Relaxed point defects in HfY2N3 (C2/m)

Each is one defect in a periodic cell, named by the atoms that it adds and removes. Nearby atoms may have rearranged, and its site needn't be the most stable one. Unless it was free, the lattice is the bulk crystal's, which may come from another functional.

O in place of one N atom (Hf10N29OY20), relaxed in r2SCAN:
60
Lattice="-7.7447 0 5.5097 -6.7739 -5.0258 -5.5132 -13.5478 -20.1032 -11.0264" pbc="T T T"
N -17.46 -21.853 -12.313
Hf -19.356 -21.769 -11.025
Y -16.448 -20.101 -11.032
Y -13.539 -15.075 -11.019
N -18.466 -20.101 -9.752
N -21.243 -21.852 -9.747
N -15.42 -18.359 -9.746
N -12.54 -16.844 -9.746
N -12.54 -13.306 -9.746
Y -23.226 -21.764 -8.285
Y -20.323 -20.101 -8.271
Y -17.416 -18.434 -8.274
Y -14.515 -16.739 -8.267
Y -17.414 -15.075 -8.266
Y -11.612 -15.075 -8.269
Y -14.515 -13.412 -8.267
Y -11.592 -11.736 -8.241
N -22.153 -20.101 -6.761
N -19.406 -18.359 -6.784
N -16.495 -16.828 -6.792
N -19.266 -15.075 -6.784
N -13.46 -15.075 -6.782
N -16.495 -13.322 -6.792
N -10.686 -13.323 -6.8
N -13.587 -11.789 -6.809
N -10.562 -10.05 -6.795
Hf -21.325 -18.354 -5.563
Hf -18.383 -16.747 -5.517
Y -15.482 -15.075 -5.515
Hf -18.383 -13.403 -5.517
Hf -12.582 -13.407 -5.512
Hf -15.475 -11.728 -5.51
Hf -9.687 -11.718 -5.499
Y -12.577 -10.049 -5.51
Hf -9.687 -8.38 -5.499
N -17.503 -15.075 -4.24
N -14.468 -13.324 -4.234
N -17.383 -11.789 -4.229
N -11.562 -11.798 -4.233
N -14.599 -10.049 -4.246
N -8.795 -10.049 -4.244
N -11.562 -8.301 -4.233
N -8.647 -6.765 -4.232
O -5.868 -5.023 -4.218
Y -16.453 -13.411 -2.772
Y -13.533 -11.712 -2.768
Y -16.438 -10.049 -2.75
Y -13.533 -8.387 -2.768
Y -10.643 -6.691 -2.761
Y -7.749 -5.024 -2.739
Y -4.818 -3.337 -2.728
N -15.51 -11.814 -1.276
N -15.51 -8.285 -1.277
N -12.632 -6.765 -1.27
N -9.594 -5.023 -1.279
N -6.813 -3.284 -1.295
Hf -14.551 -6.771 -0.049
Y -11.592 -5.024 -0.005
Hf -8.702 -3.345 0.004
N -10.609 -3.284 1.284
